Trigonal FeCuP2O6 from first principles

FeCuP2O6 was built from FeCuBi2O6 (R3; itself a constructed crystal) by replacing Bi by P.

We optimised the atoms and lattice with plane-wave PBEsol in VASP, keeping the symmetry. We then ran the hybrid HSE06 (VASP) on the result. For comparison we relaxed it with the machine-learned potential PET-OMat-S.

Computing times, on virtual CPUs of a shared Intel Xeon server
Method | k-points | One run
PBEsol (VASP) | 8×8×8 | 3.3 min on 6 CPUs
HLE17 (VASP) | 8×8×8 | 33 min on 12 CPUs
HSE06 (VASP) | 4×4×4 | 35 min on 16 CPUs
PET-OMat-S | n/a | under 1 s on 1 CPU
One run is the wall time to compute the 10-atom cell from scratch, at fixed geometry with those k-points, plus any analysis of its bands, orbitals and charges, which differs between methods.

An atom moved by 2.0 Å as the cell relaxed, so its bonds may not be those that it was built with. The cell's proportions changed by 29% as it relaxed. A machine-learned potential finds that this structure, once disturbed, distorts and gains at least 104 meV per atom. The formation energy's elemental references include orthorhombic P. The spins were started parallel, and another order may lie lower.

The crystal is trigonal (R3). Its primitive cell in extended XYZ format, in Å:
10
Lattice="2.6923 1.5544 5.6103 -2.6923 1.5544 5.6103 0 -3.1088 5.6103" pbc="T T T"
O -0.841 1.943 9.532
O 2.104 -0.243 9.532
O -1.262 -1.7 9.532
O 0.991 -1.108 6.948
O -1.455 -0.304 6.948
O 0.464 1.413 6.948
Fe 0 0 13.291
Cu 0 0 4.332
P 0 0 15.765
P 0 0 6.541

Property | Method and value
Band gap (eV) | PBEsol gives 0.11, HSE06 gives 1.19
Formation energy (eV/atom) | PBEsol gives −1.340
Spin moment per atom (μB) | PBEsol gives 0.50, HSE06 gives 0.50
Volume per atom (Å³) | PBEsol gives 14.09, PET-OMat-S gives 14.92

The PBEsol gap is so narrow that the bands may be crossed or inverted. LMBJ in the program VASP has no result, as it failed a test of convergence. PBEsol+DMFT in the program w2dynamics has no result, as it moved more charge than its fixed density allows.

At 0 K, PET-OMat-S finds it unstable, with imaginary vibration at the zone centre (down to 61i cm⁻¹).